Relaxed structures from a DFT study of an ordered monolayer of the phosphonic acid C12H27O3P (R-PO(OH)2 → RPO3H* + ½ H2, R = dodecyl) on bare W(110)

They can include metastable forms, forms that only their symmetry keeps from distorting, and reference structures, such as a clean host or a free molecule. Many lattices were held, and may come from another functional. Learned potentials proposed many of the starting structures, and made any amorphous part.

A slab (12 C, 26 H, 3 O, 1 P and 12 W atoms), relaxed in rev-vdW-DF2 with the first 6 atoms held:
54
Lattice="0.9126 5.1624 0 -3.6504 2.5812 0 0 0 42" pbc="T T F"
W -1.825 1.291 1
W -2.738 3.872 1
W 0 3.872 1
W 0 0 3.235
W -0.913 2.581 3.235
W -1.825 5.162 3.235
W -1.823 1.293 5.484
W -2.739 3.87 5.475
W 0.002 3.874 5.492
W -0.908 2.585 7.665
W -1.827 5.155 7.677
W 0.906 5.159 7.726
O 0.873 4.986 9.911
O -1.948 5.12 9.885
O -0.775 2.916 10.045
H -1.482 3.654 10.115
P -2.969 6.136 10.401
C -2.908 6.099 12.204
H -0.742 6.272 12.24
H -3.03 5.036 12.481
H -0.142 4.05 12.598
H -2.502 2.599 12.651
C -1.613 6.665 12.799
C -1.489 6.324 14.286
H -0.246 1.313 14.401
H -1.528 5.222 14.405
H -2.375 6.712 14.828
H -1.096 2.793 14.863
C -1.132 1.689 14.951
C -1.017 1.289 16.422
H -2.512 4.037 16.544
H -0.137 5.346 16.502
H -1.907 1.653 16.973
H 0.273 2.913 17.045
C 0.249 1.806 17.105
H -3.302 2.848 18.623
C -3.282 3.955 18.566
H -1.128 4.137 18.695
H -0.524 1.717 19.125
H -2.007 5.581 19.209
C -2.022 4.473 19.257
C -1.903 4.029 20.714
H -1.911 2.922 20.761
H 0.249 4.228 20.853
H -2.8 4.358 21.272
C -0.65 4.555 21.413
H -0.644 5.662 21.368
H -0.521 3.002 22.911
C -0.527 4.108 22.87
H -2.014 6.925 23.027
H -1.428 4.424 23.426
H -0.2 0.596 23.573
C 0.722 4.656 23.558
H -2.848 6.889 24.599

A slab (12 C, 26 H, 3 O, 1 P and 12 W atoms), relaxed in rev-vdW-DF2 with the first 6 atoms held:
54
Lattice="0.9126 5.1624 0 -3.6504 2.5812 0 0 0 42" pbc="T T F"
W -1.825 1.291 1
W -2.738 3.872 1
W 0 3.872 1
W 0 0 3.235
W -0.913 2.581 3.235
W -1.825 5.162 3.235
W -2.737 3.874 5.46
W 0.002 3.876 5.495
W -0.916 6.448 5.497
W -0.915 2.582 7.587
W 0.004 0.024 7.734
W -1.833 5.139 7.76
O -3.521 2.547 9.89
O -2.038 5.201 9.876
H -0.721 1.074 10.592
P -1.983 6.519 10.658
O -1.398 1.693 11.053
H -0.316 3.692 11.847
C -2.92 6.386 12.182
H -2.482 4.293 12.529
H 0.806 4.778 12.702
C -2.544 5.229 13.113
H -1.541 5.399 13.546
H -0.913 2.284 13.761
C 0.07 2.489 14.227
H -3.11 3.009 14.712
H -0.043 3.453 14.762
C -3.258 3.971 15.239
H -2.292 4.192 15.734
H -0.75 6.168 15.794
C -0.7 1.226 16.297
H -0.852 2.193 16.816
H 0.652 4.331 16.815
C 0.503 5.301 17.33
H -3.099 2.939 17.836
H -1.562 4.941 17.87
C -0.601 5.156 18.378
H -0.181 3.097 18.909
H -0.747 6.127 18.891
C -0.325 4.071 19.419
H 0.635 4.286 19.927
H -2.392 3.713 19.951
C -1.435 3.938 20.462
H -0.994 1.893 21.023
H -1.587 4.916 20.959
C -1.163 2.869 21.521
H -3.236 2.501 22.008
H -0.218 3.103 22.049
C -2.293 2.727 22.542
H -2.458 3.701 23.038
H -0.967 5.827 23.13
C -2.029 1.653 23.596
H -1.122 1.883 24.179
H -1.956 6.73 24.304

A slab (12 C, 26 H, 3 O, 1 P and 12 W atoms), relaxed in rev-vdW-DF2 with the first 6 atoms held:
54
Lattice="0.9126 5.1624 0 -3.6504 2.5812 0 0 0 42" pbc="T T F"
W -1.825 1.291 1
W -2.738 3.872 1
W 0 3.872 1
W 0 0 3.235
W -0.913 2.581 3.235
W -1.825 5.162 3.235
W -2.736 3.877 5.481
W -0.001 3.868 5.481
W -0.913 6.452 5.484
W -3.646 2.58 7.631
W -0.917 2.579 7.709
W -1.817 5.171 7.73
O -1.129 2.411 9.919
O -1.601 5.294 9.904
O -0.008 0.11 9.977
H -2.722 3.052 10.11
P -1.321 0.952 10.385
C -1.359 1.002 12.19
H -0.129 2.778 12.285
H -1.423 6.615 12.449
H -0.473 5.125 12.564
H -2.901 3.875 12.655
C -0.216 1.812 12.817
C -0.437 2.053 14.312
H -2.888 6.432 14.417
H -1.413 2.559 14.452
H -0.525 1.083 14.84
H -2.013 4.961 14.857
C -2.99 5.474 14.966
C 0.397 3.186 16.443
H -2.955 2.398 16.54
H -0.578 3.702 16.544
H 0.288 2.231 16.994
H -1.19 6.089 17.018
C -2.163 6.612 17.102
C -2.445 6.93 18.571
H -2.138 3.555 18.669
H 0.233 4.874 18.652
H -2.57 5.984 19.134
H -1.297 2.082 19.16
C -2.268 2.611 19.235
C -2.559 2.935 20.7
H 0.121 0.883 20.773
H -1.338 4.72 20.804
H -2.693 1.99 21.263
H -0.5 3.247 21.296
C -1.471 3.776 21.369
C -1.763 4.103 22.835
H -2.733 4.631 22.902
H -0.521 5.896 22.94
H -1.893 3.162 23.401
H 0.298 4.418 23.484
C -0.668 4.948 23.486
H -0.911 5.197 24.531

A slab (24 C, 52 H, 6 O, 2 P and 28 W atoms), relaxed in rev-vdW-DF2 with the first 14 atoms held:
112
Lattice="4.563 10.3248 0 -3.6504 2.5812 0 0 0 42" pbc="T T F"
W -1.825 1.291 1
W -2.738 3.872 1
W 0 3.872 1
W -0.913 6.453 1
W 1.825 6.453 1
W 0.913 9.034 1
W 3.65 9.034 1
W 0 0 3.235
W -0.913 2.581 3.235
W -1.825 5.162 3.235
W 0.913 5.162 3.235
W 0 7.744 3.235
W 2.738 7.744 3.235
W 1.825 10.325 3.235
W -1.823 1.289 5.456
W -2.739 3.869 5.493
W -0.004 3.871 5.502
W -0.913 6.455 5.472
W 1.824 6.452 5.498
W 0.913 9.032 5.502
W 3.65 9.035 5.486
W 4.559 10.323 7.606
W -1.819 5.182 7.679
W 0.904 5.161 7.659
W 0.004 7.746 7.734
W 2.75 7.754 7.695
W 1.841 10.342 7.686
W -0.929 2.553 7.756
O -0.937 2.751 9.899
O -1.743 5.205 9.857
O 2.884 7.777 9.92
O 0.044 7.913 9.906
H 2.392 9.213 10.145
O 1.698 9.968 10.089
H 1.365 3.993 10.226
O 0.688 4.767 10.266
P 0.243 9.329 10.437
P -0.792 4.164 10.458
H 0.334 1.381 11.8
H -2.545 2.409 12.113
C -1.183 4.092 12.216
C 0.184 9.296 12.241
H 1.681 6.461 12.259
C -2.569 3.464 12.446
H -1.066 7.551 12.474
H -1.151 5.129 12.599
H 1.095 8.786 12.606
H 0.248 10.347 12.579
H -0.396 3.527 12.746
C 2.567 6.035 12.768
H 3.085 11.17 13.564
C -2.992 3.553 13.912
H 3.852 9.618 13.922
H 0.654 2.036 14.228
H 0.257 5.964 14.201
C 3.849 10.69 14.206
C 2.4 6.156 14.283
H -2.23 3.061 14.548
H 1.103 4.438 14.474
H 2.407 7.227 14.571
C 1.1 5.51 14.758
H -0.385 8.278 14.8
H 1.307 10.705 15.408
C 3.455 10.826 15.678
H 2.081 9.154 15.755
H -1.102 1.574 15.957
H -1.323 5.458 16.041
C 2.093 10.229 16.027
C 0.822 5.631 16.254
H 4.233 10.352 16.308
H -0.504 3.926 16.362
H 0.822 6.7 16.544
C -0.514 4.998 16.644
H 1.642 5.16 16.831
H 3.241 7.655 17.287
C 1.742 10.379 17.508
H 0.387 8.696 17.627
H 1.748 11.455 17.776
H 0.65 2.373 17.877
C 0.393 9.772 17.893
C -0.856 5.128 18.126
H 2.54 9.915 18.12
H -2.186 3.424 18.22
H -0.867 6.2 18.406
C -2.2 4.498 18.493
H -0.054 4.667 18.735
H 1.568 7.16 19.19
C 0.068 9.927 19.379
H 2.397 5.639 19.534
H 3.71 8.423 19.64
H -1.047 1.864 19.735
C 2.388 6.717 19.79
C -2.553 4.642 19.973
H 0.885 9.48 19.978
H -0.216 0.346 20.091
H 1.078 3.136 20.24
C -0.239 1.423 20.351
H -1.747 4.195 20.587
H -0.088 6.625 21.109
C 2.073 6.881 21.278
H 0.789 5.132 21.508
H 2.04 7.959 21.523
H 1.82 11.635 21.613
C 0.758 6.22 21.688
C -0.587 1.578 21.832
H -0.746 9.041 21.873
H 2.7 10.145 22.017
H -0.631 2.654 22.084
C 2.656 11.23 22.208
H 0.232 1.157 22.444
H 0.54 6.374 22.756
H 2.413 11.372 23.272

A slab (24 C, 52 H, 6 O, 2 P and 28 W atoms), relaxed in rev-vdW-DF2 with the first 14 atoms held:
112
Lattice="0 7.7436 0 -6.3882 2.5812 0 0 0 42" pbc="T T F"
W -1.825 1.291 1
W -5.476 3.872 1
W -2.738 3.872 1
W 0 3.872 1
W -3.65 6.453 1
W -0.913 6.453 1
W -4.563 9.034 1
W 0 0 3.235
W -3.65 2.581 3.235
W -0.913 2.581 3.235
W -4.563 5.162 3.235
W -1.825 5.162 3.235
W -5.476 7.744 3.235
W -2.738 7.744 3.235
W -1.83 1.298 5.491
W -5.459 3.868 5.486
W -2.757 3.873 5.48
W -6.383 6.444 5.488
W -3.648 6.452 5.503
W -0.911 6.455 5.474
W -4.565 9.034 5.505
W -0.913 2.578 7.616
W -0.035 0.034 7.673
W -1.792 5.13 7.654
W -2.755 7.727 7.678
W -5.456 7.756 7.674
W -3.659 2.552 7.751
W -4.557 5.185 7.75
O -1.699 5.068 9.838
O -0.115 0.093 9.921
O -3.908 2.357 9.932
O -4.297 5.347 9.937
H -0.143 5.276 10.121
O -2.697 7.384 10.092
O -5.529 8.075 10.074
H -1.703 7.623 10.17
P -2.93 5.795 10.419
P -5.269 9.653 10.438
H -1.037 4.318 12.013
C -2.781 5.594 12.217
C -5.278 9.751 12.248
H -2.521 3.433 12.311
H -3.318 8.861 12.441
H -5.027 3.058 12.489
C -1.97 4.345 12.603
H -2.286 6.499 12.612
H -6.316 9.583 12.592
H -3.795 5.571 12.651
H -4.658 7.743 12.706
C -4.312 8.771 12.918
H -6.167 5.791 13.75
C -1.602 4.319 14.084
H -1.144 2.203 14.245
C -0.65 3.175 14.436
H -1.119 5.279 14.352
H -2.286 7.895 14.434
C -4.162 8.954 14.432
H -3.769 2.223 14.649
H -2.512 4.256 14.713
H -3.675 6.893 14.858
H -5.155 8.898 14.923
C -3.228 7.893 15.019
H -4.716 4.707 15.564
C -0.159 3.235 15.88
H -6.077 3.712 16.099
H -6.053 6.792 16.056
C -5.584 4.692 16.255
H -1.023 6.943 16.278
C -2.868 8.043 16.496
H -1.028 3.214 16.567
H -2.407 1.29 16.671
H -2.39 5.954 16.794
C -1.908 6.939 16.946
H -3.786 8.018 17.116
H -3.252 3.684 17.416
C -5.088 4.794 17.696
H -4.598 5.776 17.845
H -4.616 2.698 17.955
C -4.125 3.68 18.099
H -5.991 8.514 18.086
H -5.959 4.79 18.381
C -1.432 7.047 18.393
H -0.965 4.946 18.625
H -0.941 8.027 18.551
C -0.468 5.924 18.78
H -2.305 7.034 19.075
H -1.8 2.693 19.288
C -3.64 3.803 19.543
H -3.153 4.787 19.683
H -3.167 1.71 19.823
H -4.525 7.471 19.93
C -2.679 2.694 19.965
H -4.516 3.805 20.222
C -6.352 8.596 20.219
H -5.904 6.488 20.431
H -5.844 9.567 20.371
C -5.404 7.461 20.605
H -0.829 6.017 20.91
H -0.35 1.69 21.165
C -2.199 2.819 21.411
H -1.711 3.802 21.549
H -1.722 0.714 21.73
C -1.24 1.701 21.817
H -3.1 6.377 21.788
H -3.076 2.822 22.086
C -4.93 7.536 22.057
H -4.427 8.507 22.224
H -4.489 5.417 22.337
C -3.99 6.394 22.44
H -5.811 7.532 22.725
H -0.893 1.816 22.856
H -3.64 6.485 23.48

A slab (24 C, 52 H, 6 O, 2 P and 28 W atoms), relaxed in rev-vdW-DF2 with the first 14 atoms held:
112
Lattice="4.563 10.3248 0 -3.6504 2.5812 0 0 0 42" pbc="T T F"
W -1.825 1.291 1
W -2.738 3.872 1
W 0 3.872 1
W -0.913 6.453 1
W 1.825 6.453 1
W 0.913 9.034 1
W 3.65 9.034 1
W 0 0 3.235
W -0.913 2.581 3.235
W -1.825 5.162 3.235
W 0.913 5.162 3.235
W 0 7.744 3.235
W 2.738 7.744 3.235
W 1.825 10.325 3.235
W -2.74 3.87 5.502
W -0.002 3.872 5.471
W -0.915 6.45 5.487
W 1.827 6.455 5.498
W 0.916 9.04 5.494
W 3.653 9.033 5.458
W 2.735 11.611 5.498
W 1.818 10.327 7.611
W -0.901 2.604 7.684
W -1.824 5.157 7.657
W 0.92 5.161 7.703
W -0.007 7.741 7.653
W 2.743 7.754 7.753
W 4.548 10.304 7.754
O 0.003 0.185 9.904
O -0.8 2.638 9.87
O -0.008 7.622 9.942
O 2.487 7.6 9.923
O 1.127 5.323 9.971
H -0.976 7.353 10.116
H -1.343 4.002 10.225
O -2.016 4.783 10.269
P 1.293 6.798 10.416
P 0.15 1.593 10.467
H 2.219 11.7 11.857
C -0.204 1.523 12.232
C 1.241 6.826 12.221
H 3.005 10.157 12.166
H -0.9 6.465 12.3
H 0.082 5.017 12.471
H 1.239 7.889 12.523
C 2.982 11.213 12.493
H -0.166 2.559 12.616
H 2.187 6.389 12.591
H -3.052 3.542 12.742
C 0.023 6.079 12.775
H 0.441 11.17 13.645
H 1.226 9.624 13.993
C 2.581 11.311 13.966
H 1.379 3.342 14.208
H -1.988 2.051 14.275
C -0.134 6.177 14.292
C 1.216 10.695 14.278
H -1.381 4.419 14.464
H -0.155 7.242 14.595
H 3.353 10.826 14.595
C -1.414 5.487 14.76
H 0.747 5.733 14.797
H 2.338 8.107 15.494
H -0.524 9.14 15.82
C 0.835 10.823 15.753
H -0.186 2.8 16.041
H 0.834 11.895 16.039
C 3.13 7.63 16.104
C -1.694 5.587 16.257
H -2.995 3.86 16.353
H 1.62 10.351 16.375
C 0.63 2.349 16.641
H -1.711 6.653 16.558
H -0.868 5.123 16.829
H 0.634 7.593 17.37
C 2.783 7.759 17.588
H 1.45 6.058 17.691
H -1.856 2.278 17.872
H 2.776 8.831 17.869
C 1.443 7.131 17.969
C 0.287 2.468 18.124
H -1.029 0.753 18.212
H -0.061 9.878 18.191
H 0.269 3.538 18.41
C -1.052 1.826 18.487
H -2.558 4.59 18.729
H -1.027 7.05 19.267
C 1.12 7.266 19.457
H -0.175 5.538 19.6
H 1.096 8.34 19.728
H 1.014 12.079 19.728
C -0.201 6.614 19.863
C -1.405 1.964 19.967
H 1.944 6.825 20.05
H 1.855 10.566 20.082
H -1.431 3.038 20.236
C 1.825 11.643 20.344
H -0.597 1.521 20.58
H 0.974 3.897 21.18
C -0.519 6.762 21.352
H -1.779 4.993 21.564
H -0.569 7.837 21.606
H 2.971 8.934 21.604
C -1.825 6.078 21.755
C 1.475 11.794 21.825
H 0.318 6.349 21.945
H 0.209 10.028 22.003
H -3.138 2.545 22.077
C 0.159 11.113 22.197
H 2.296 11.377 22.436
H 1.605 3.637 22.825
H 3.565 8.669 23.262

A slab (12 C, 26 H, 3 O, 1 P and 16 W atoms), relaxed in rev-vdW-DF2 with the first 8 atoms held:
58
Lattice="3.6504 5.1624 0 -3.6504 2.5812 0 0 0 42" pbc="T T F"
W -1.825 1.291 1
W 0.913 1.291 1
W 0 3.872 1
W 2.738 3.872 1
W 0 0 3.235
W -0.913 2.581 3.235
W 1.825 2.581 3.235
W 0.913 5.162 3.235
W -1.825 1.294 5.465
W -2.737 3.867 5.466
W 0.008 3.881 5.514
W 2.731 3.865 5.514
W -3.637 2.59 7.611
W -0.923 2.568 7.617
W -1.847 5.115 7.746
W 0.939 5.209 7.779
O 1.743 2.621 9.909
O 1.058 5.092 9.893
H -1.166 3.999 10.546
P 0.997 3.757 10.646
O -0.502 3.298 10.89
H 0.13 6.883 11.591
H -0.768 0.597 12.044
C 1.736 3.932 12.273
C 3.061 4.706 12.329
H 1.865 2.906 12.664
H 0.983 4.419 12.918
H -1.698 2.802 13.197
C -0.004 7.202 13.742
H 0.864 1.421 13.92
C -2.453 2.948 13.993
H 0.281 6.154 13.955
H 2.854 4.865 14.478
H 0.091 3.612 14.885
H -1.446 1.673 15.423
C -1.817 2.715 15.364
C -0.674 3.676 15.684
H -1.053 4.717 15.664
H -2.596 2.801 16.148
H 1.9 4.307 16.558
C -0.009 3.405 17.033
H 0.372 2.365 17.052
H 0.751 5.411 17.326
C 1.132 4.371 17.354
H -0.773 3.461 17.833
H 0.059 7.575 18.267
H 2.166 3.064 18.734
C 1.785 4.103 18.709
H -1.103 0.947 18.995
C 2.922 5.069 19.044
H 1.014 4.161 19.503
H -1.808 3.136 20.012
C -0.106 7.4 20.418
H 0.271 6.361 20.462
H 0.665 1.672 20.736
C -2.626 3.212 20.749
H 2.756 4.89 21.189
H -2.199 3.016 21.744

A slab (12 C, 26 H, 3 O, 1 P and 16 W atoms), relaxed in rev-vdW-DF2 with the first 8 atoms held:
58
Lattice="5.4756 0 0 -1.8252 5.1624 0 0 0 42" pbc="T T F"
W 0.913 1.291 1
W 3.65 1.291 1
W 0 3.872 1
W 2.738 3.872 1
W 0 0 3.235
W 2.738 0 3.235
W -0.913 2.581 3.235
W 1.825 2.581 3.235
W 0.912 1.292 5.5
W 3.658 1.283 5.466
W -0.011 3.878 5.485
W 2.739 3.869 5.502
W 1.843 2.565 7.599
W 5.454 0.029 7.68
W -0.911 2.587 7.74
W 0.906 5.145 7.726
O -0.797 2.759 9.904
O 0.78 4.895 9.943
O -1.732 5.158 10.076
H 2.816 4.848 10.261
P -0.477 4.157 10.425
H 1.472 2.874 11.794
C -0.323 4.051 12.218
H 0.196 1.979 12.607
C 0.704 2.96 12.589
H 0.014 5.044 12.561
H -1.307 3.854 12.678
H 3.065 1.92 13.446
H 1.952 4.196 13.843
C 1.41 3.233 13.918
C 2.392 2.127 14.304
H 1.834 1.187 14.482
H 0.664 3.368 14.725
H 4.881 1.137 15.047
H 3.793 3.395 15.359
C 3.235 2.454 15.536
C 4.216 1.343 15.911
H 3.656 0.404 16.088
H 2.566 2.659 16.396
H 1.235 0.34 16.667
H 0.153 2.603 16.962
C -0.411 1.666 17.14
C 0.563 0.551 17.523
H 3.649 4.778 17.698
H 4.397 1.878 17.997
H 1.223 4.714 18.286
H 1.964 1.816 18.58
C 1.404 0.878 18.757
C 0.557 4.932 19.145
H -0.002 3.996 19.337
H 0.732 1.087 19.612
H 3.06 3.929 19.888
H 3.782 1.05 20.181
C 3.234 0.108 20.37
C 2.395 4.162 20.737
H 1.866 3.233 21.005
H 2.569 0.313 21.229
H 3.029 4.445 21.591

A slab (12 C, 26 H, 3 O, 1 P and 16 W atoms), relaxed in rev-vdW-DF2 with the first 8 atoms held:
58
Lattice="-5.4756 0 0 -0.9126 -5.1624 0 0 0 42" pbc="T T F"
W -5.476 -3.872 1
W -2.738 -3.872 1
W -3.65 -1.291 1
W -0.913 -1.291 1
W -4.563 -2.581 3.235
W -1.825 -2.581 3.235
W -2.738 0 3.235
W 0 0 3.235
W -5.48 -3.865 5.486
W -2.724 -3.884 5.486
W -3.651 -1.288 5.492
W -0.92 -1.285 5.49
W -4.559 -2.588 7.597
W -3.675 -5.139 7.661
W -1.813 -2.588 7.733
W -5.468 -0.025 7.759
O -1.797 -2.351 9.898
O -0.064 -0.351 9.929
H -3.179 -4.161 10.006
O -3.497 -5.104 10.075
P -1.361 -0.981 10.43
H -3.104 -2.419 11.969
C -1.377 -1.138 12.229
H -0.552 -1.833 12.471
C -2.725 -1.701 12.718
H -1.133 -0.164 12.688
H -3.472 -0.887 12.757
H -4.293 -3.728 13.572
H -1.851 -3.192 14.012
C -2.647 -2.423 14.064
C -3.972 -3.096 14.425
H -4.758 -2.326 14.544
H -2.345 -1.723 14.867
H -4.634 -0.098 15.128
H -3.119 -4.719 15.57
C -3.913 -3.956 15.686
C -5.241 -4.647 15.999
H -6.032 -3.882 16.122
H -3.61 -3.333 16.55
H -0.44 -1.669 16.698
H -3.488 -1.129 17.126
C -4.279 -0.363 17.248
C -5.607 -1.05 17.565
H -0.922 -0.283 17.684
H -4.884 -4.91 18.116
H -1.705 -3.244 18.281
H -4.761 -2.684 18.701
C -5.555 -1.921 18.819
C -1.404 -2.612 19.14
H -2.2 -1.851 19.249
H -5.249 -1.3 19.683
H -3.006 -4.782 19.858
H -6.027 -4.225 20.298
C -1.352 -3.47 20.405
C -2.681 -4.161 20.71
H -3.476 -3.422 20.904
H -1.057 -2.835 21.261
H -2.609 -4.815 21.593

A slab (12 C, 26 H, 3 O, 1 P and 16 W atoms), relaxed in rev-vdW-DF2 with the first 8 atoms held:
58
Lattice="3.6504 5.1624 0 -3.6504 2.5812 0 0 0 42" pbc="T T F"
W -1.825 1.291 1
W 0.913 1.291 1
W 0 3.872 1
W 2.738 3.872 1
W 0 0 3.235
W -0.913 2.581 3.235
W 1.825 2.581 3.235
W 0.913 5.162 3.235
W -1.821 1.294 5.509
W 0.913 1.291 5.498
W -0.001 3.873 5.459
W -0.912 6.451 5.485
W -1.824 5.159 7.603
W 0.9 5.143 7.69
W -0.006 7.731 7.678
W -0.898 2.607 7.766
O 3.521 5.095 9.873
O -0.934 2.374 9.961
O 1.054 5.506 10.049
H 0.38 6.286 10.098
P -1.133 0.944 10.439
H 2.591 3.789 11.981
C -1.066 0.788 12.238
H -0.021 0.996 12.531
H 1.053 4.442 12.522
H -1.697 1.57 12.697
C 2.145 4.537 12.664
H -1.276 4.627 13.658
C 2.518 4.156 14.096
H -0.032 6.785 14.22
H 0.916 2.734 14.385
C -1.628 5.331 14.44
H 2.097 4.89 14.811
H -1.39 2.723 15.323
C -1.182 4.821 15.809
H -0.075 4.819 15.86
H -2.816 3.43 16.095
C -1.708 3.421 16.124
H -1.519 5.526 16.595
H 2.178 5.945 17.006
C -1.242 2.884 17.477
H -0.135 2.864 17.503
C -1.784 1.491 17.8
H 0.76 6.674 17.77
H -1.55 3.589 18.274
H 2.115 4.018 18.709
H -0.215 0.944 19.187
C -1.322 0.963 19.158
H 0.682 4.749 19.441
C 1.788 4.734 19.489
H -1.632 1.673 19.95
H -1.626 4.67 20.434
C 2.228 4.22 20.86
H -0.317 6.79 20.906
H 0.581 2.822 21.169
C 1.684 2.828 21.179
H 1.899 4.934 21.638
H -1.638 5.06 22.17
